Relaxed structures from a DFT study of gaseous AgCl(CO); name: carbonylchlorosilver

They can include metastable forms and fragments. An ion may have rearranged or come apart. Learned potentials proposed many of the starting structures.

The neutral form of AgCl(CO) (1 Ag, 1 C, 1 Cl and 1 O atoms, singlet), relaxed in ωB97X-D3(BJ):
4
pbc="F F F"
Ag -0.574 0.208 0.387
Cl -2.365 0.876 1.603
C 1.025 -0.38 -0.695
O 1.915 -0.704 -1.295

The cation of AgCl(CO) (1 Ag, 1 C, 1 Cl and 1 O atoms, charge +1, doublet), relaxed in ωB97X-D3(BJ):
4
pbc="F F F"
Ag -0.137 -0.166 -0.71
Cl -0.577 -0.693 -3.022
C 0.255 0.306 1.333
O 0.46 0.553 2.399

The anion of AgCl(CO) (1 Ag, 1 C, 1 Cl and 1 O atoms, charge -1, doublet), relaxed in ωB97X-D3(BJ):
4
pbc="F F F"
Ag -0.501 0.234 0.405
Cl -2.182 1.065 1.866
C 0.762 -0.524 -1.101
O 1.92 -0.776 -1.169
